Relaxed structures: Fm-3m PbS(100) on P-4m2 AlInP2(100) [zincblende (110)]

4 cells of PbS(100) on 3 of AlInP2(100), with [001] along [001]; the film is strained by +0.9% and −4.3% in the plane and +0.7% along its normal. The learned potential PET-MAD placed the film on the substrate, for up to three pairs of terminations. DFT then relaxed up to 6 Å on each side of the interface, with the rest of the substrate held and the rest of the film rigid, and the same atoms of each slab alone.

The interface (15 Al, 15 In, 30 P, 32 Pb and 32 S atoms), relaxed in r2SCAN+rVV10:
124
Lattice="0 5.688 0 -11.9988 0 0 0 0 56" pbc="T T F"
P -10.004 3.938 6.834
P -6.004 3.938 6.834
P -2.005 3.938 6.834
In -8.005 5.266 7.417
In -4.005 5.266 7.417
In -0.006 5.266 7.417
Al -9.998 2.82 8.923
Al -5.999 2.82 8.923
Al -1.999 2.82 8.923
P -8 1.528 8.972
P -4 1.528 8.972
P 0 1.528 8.972
P -9.998 4.105 10.965
P -5.998 4.105 10.965
P -1.999 4.105 10.965
In -11.997 5.67 11.013
In -7.997 5.67 11.013
In -3.997 5.67 11.013
P -7.999 1.55 12.981
P -4 1.55 12.981
P 0 1.55 12.981
Al -9.999 2.844 12.981
Al -5.999 2.844 12.981
Al -2 2.844 12.981
In -7.999 0 14.98
In -4 0 14.98
In 0 0 14.98
P -9.999 4.138 14.98
P -5.999 4.138 14.98
P -2 4.138 14.98
P -7.999 1.55 16.98
P -4 1.55 16.98
P 0 1.55 16.98
Al -9.999 2.844 16.98
Al -5.999 2.844 16.98
Al -2 2.844 16.98
In -7.999 0 18.98
In -4 0 18.98
In 0 0 18.98
P -9.999 4.138 18.98
P -5.999 4.138 18.98
P -2 4.138 18.98
P -11.991 1.537 20.994
P -3.998 1.526 21.029
P -8.002 1.553 20.988
Al -10.011 2.842 20.968
Al -5.987 2.84 20.993
Al -1.993 2.829 20.95
P -1.94 4.197 22.869
P -10.031 4.137 22.964
P -6.016 4.143 22.999
In -8.021 5.66 22.97
In -11.976 0.096 23.088
In -3.989 5.649 23.066
Al -2.042 2.906 24.816
Al -9.991 2.814 24.922
Al -6.014 2.788 24.95
P -8.004 1.471 24.997
P -3.994 1.579 25.016
P -0.037 1.571 25.175
S -2.675 4.397 26.434
S -9.799 4.326 26.718
S -6.151 3.479 27.154
Pb -7.521 0.172 27.354
Pb -0.407 5.501 27.474
Pb -3.713 2.274 27.7
Pb -10.008 2.275 28.421
S -0.558 2.669 28.461
S -9.659 3.081 31.1
Pb -3.555 0.171 31.249
Pb -6.562 3.037 31.188
Pb -0.736 2.982 31.152
Pb -9.609 0.158 31.311
S -6.765 0.188 31.28
S -0.751 0.152 31.275
S -3.721 3.045 31.257
S -9.661 0.183 34.131
Pb -6.661 0.183 34.131
S -3.661 0.183 34.131
Pb -0.662 0.183 34.131
Pb -9.661 3.027 34.131
S -6.661 3.027 34.131
Pb -3.661 3.027 34.131
S -0.662 3.027 34.131
Pb -9.661 0.183 37.124
S -6.661 0.183 37.124
Pb -3.661 0.183 37.124
S -0.662 0.183 37.124
S -9.661 3.027 37.124
Pb -6.661 3.027 37.124
S -3.661 3.027 37.124
Pb -0.662 3.027 37.124
S -9.661 0.183 40.117
Pb -6.661 0.183 40.117
S -3.661 0.183 40.117
Pb -0.662 0.183 40.117
Pb -9.661 3.027 40.117
S -6.661 3.027 40.117
Pb -3.661 3.027 40.117
S -0.662 3.027 40.117
Pb -9.661 0.183 43.11
S -6.661 0.183 43.11
Pb -3.661 0.183 43.11
S -0.662 0.183 43.11
S -9.661 3.027 43.11
Pb -6.661 3.027 43.11
S -3.661 3.027 43.11
Pb -0.662 3.027 43.11
Pb -6.657 0.181 46.214
Pb -0.658 0.181 46.214
Pb -9.657 3.026 46.214
Pb -3.658 3.026 46.214
S -9.655 0.18 46.277
S -3.655 0.18 46.277
S -6.655 3.024 46.277
S -0.655 3.024 46.277
S -6.649 0.18 49.001
S -0.649 0.18 49.001
S -9.649 3.024 49.001
S -3.649 3.024 49.001
Pb -9.669 0.176 49.081
Pb -3.67 0.176 49.081
Pb -6.669 3.02 49.081
Pb -0.67 3.02 49.081

The strained slab of Fm-3m PbS(100) alone (32 Pb and 32 S atoms), relaxed in r2SCAN+rVV10:
64
Lattice="0 5.688 0 -11.9988 0 0 0 0 34.56" pbc="T T F"
Pb -6.72 0.177 6.823
Pb -0.716 0.175 6.815
Pb -9.723 3.01 6.823
Pb -3.722 3.004 6.822
S -9.62 0.168 6.902
S -3.618 0.167 6.899
S -6.61 3.015 6.903
S -0.613 3.011 6.904
S -6.651 0.172 9.624
S -0.651 0.168 9.623
S -9.656 3.013 9.627
S -3.651 3.013 9.626
Pb -9.661 0.17 9.69
Pb -3.662 0.17 9.687
Pb -6.661 3.017 9.69
Pb -0.658 3.014 9.691
S -9.669 0.172 12.795
Pb -6.67 0.172 12.795
S -3.67 0.172 12.795
Pb -0.67 0.172 12.795
Pb -9.669 3.016 12.795
S -6.67 3.016 12.795
Pb -3.67 3.016 12.795
S -0.67 3.016 12.795
Pb -9.669 0.172 15.787
S -6.67 0.172 15.787
Pb -3.67 0.172 15.787
S -0.67 0.172 15.787
S -9.669 3.016 15.787
Pb -6.67 3.016 15.787
S -3.67 3.016 15.787
Pb -0.67 3.016 15.787
S -9.669 0.172 18.78
Pb -6.67 0.172 18.78
S -3.67 0.172 18.78
Pb -0.67 0.172 18.78
Pb -9.669 3.016 18.78
S -6.67 3.016 18.78
Pb -3.67 3.016 18.78
S -0.67 3.016 18.78
Pb -9.669 0.172 21.773
S -6.67 0.172 21.773
Pb -3.67 0.172 21.773
S -0.67 0.172 21.773
S -9.669 3.016 21.773
Pb -6.67 3.016 21.773
S -3.67 3.016 21.773
Pb -0.67 3.016 21.773
S -9.663 0.17 24.941
Pb -6.666 0.171 24.877
S -3.664 0.17 24.941
Pb -0.666 0.171 24.877
Pb -9.665 3.015 24.877
S -6.663 3.014 24.941
Pb -3.666 3.015 24.877
S -0.664 3.014 24.941
Pb -9.678 0.166 27.745
S -6.657 0.169 27.665
Pb -3.678 0.166 27.745
S -0.658 0.169 27.665
S -9.657 3.013 27.665
Pb -6.678 3.01 27.745
S -3.658 3.013 27.665
Pb -0.678 3.01 27.745

The interface (15 Al, 15 In, 30 P, 32 Pb and 32 S atoms), relaxed in r2SCAN+rVV10:
124
Lattice="0 5.688 0 -11.9988 0 0 0 0 56" pbc="T T F"
P -8.002 1.447 6.913
P -4.002 1.447 6.913
P -0.003 1.447 6.913
Al -10.001 2.474 7.588
Al -6.002 2.474 7.588
Al -2.002 2.474 7.588
In -11.997 0.021 9.038
In -7.998 0.021 9.038
In -3.998 0.021 9.038
P -9.999 4.163 9.206
P -5.999 4.163 9.206
P -2 4.163 9.206
P -7.998 1.526 11.125
P -3.999 1.526 11.125
P 0.001 1.526 11.125
Al -9.998 2.829 11.183
Al -5.998 2.829 11.183
Al -1.999 2.829 11.183
In -7.999 0 13.154
In -4 0 13.154
In 0 0 13.154
P -9.999 4.138 13.154
P -5.999 4.138 13.154
P -2 4.138 13.154
P -7.999 1.55 15.154
P -4 1.55 15.154
P 0 1.55 15.154
Al -9.999 2.844 15.154
Al -5.999 2.844 15.154
Al -2 2.844 15.154
In -7.999 0 17.154
In -4 0 17.154
In 0 0 17.154
P -9.999 4.138 17.154
P -5.999 4.138 17.154
P -2 4.138 17.154
P -7.999 1.55 19.154
P -4 1.55 19.154
P 0 1.55 19.154
Al -9.999 2.844 19.154
Al -5.999 2.844 19.154
Al -2 2.844 19.154
P -5.997 4.132 21.145
P -2.004 4.14 21.131
In -8 5.675 21.144
In -3.999 0.01 21.18
In -0.006 0.002 21.153
P -10.003 4.122 21.16
P -7.982 1.533 23.182
P -3.991 1.559 23.195
P -0.035 1.581 23.17
Al -9.999 2.807 23.166
Al -5.971 2.849 23.16
Al -2.04 2.921 23.18
In -7.973 5.318 24.819
In -0.039 5.358 24.779
In -4.027 5.602 25.114
P -10.021 3.976 25.209
P -5.942 3.973 25.207
P -2.061 4.025 25.24
S -4.359 0.607 27.634
Pb -4.685 3.383 27.984
Pb -1.528 0.541 28.129
Pb -7.678 0.55 28.118
S -10.462 0.537 28.186
Pb -10.58 3.37 28.157
S -7.5 3.32 28.346
S -1.423 3.356 28.401
S -7.495 0.482 30.875
S -1.559 0.499 30.961
S -4.511 3.345 31.04
Pb -10.535 0.51 31.064
Pb -7.519 3.338 31.091
Pb -1.503 3.349 31.095
Pb -4.492 0.496 31.16
S -10.48 3.354 31.161
S -10.5 0.494 34.123
Pb -7.5 0.494 34.123
S -4.501 0.494 34.123
Pb -1.501 0.494 34.123
Pb -10.5 3.338 34.123
S -7.5 3.338 34.123
Pb -4.501 3.338 34.123
S -1.501 3.338 34.123
Pb -10.5 0.494 37.116
S -7.5 0.494 37.116
Pb -4.501 0.494 37.116
S -1.501 0.494 37.116
S -10.5 3.338 37.116
Pb -7.5 3.338 37.116
S -4.501 3.338 37.116
Pb -1.501 3.338 37.116
S -10.5 0.494 40.109
Pb -7.5 0.494 40.109
S -4.501 0.494 40.109
Pb -1.501 0.494 40.109
Pb -10.5 3.338 40.109
S -7.5 3.338 40.109
Pb -4.501 3.338 40.109
S -1.501 3.338 40.109
Pb -10.5 0.494 43.102
S -7.5 0.494 43.102
Pb -4.501 0.494 43.102
S -1.501 0.494 43.102
S -10.5 3.338 43.102
Pb -7.5 3.338 43.102
S -4.501 3.338 43.102
Pb -1.501 3.338 43.102
Pb -7.496 0.493 46.206
Pb -1.497 0.493 46.206
Pb -10.496 3.337 46.206
Pb -4.497 3.337 46.206
S -10.494 0.492 46.27
S -4.494 0.492 46.27
S -7.494 3.336 46.27
S -1.495 3.336 46.27
S -7.488 0.492 48.994
S -1.489 0.492 48.994
S -10.488 3.336 48.994
S -4.488 3.336 48.994
Pb -10.508 0.488 49.073
Pb -4.509 0.488 49.073
Pb -7.509 3.332 49.073
Pb -1.509 3.332 49.073
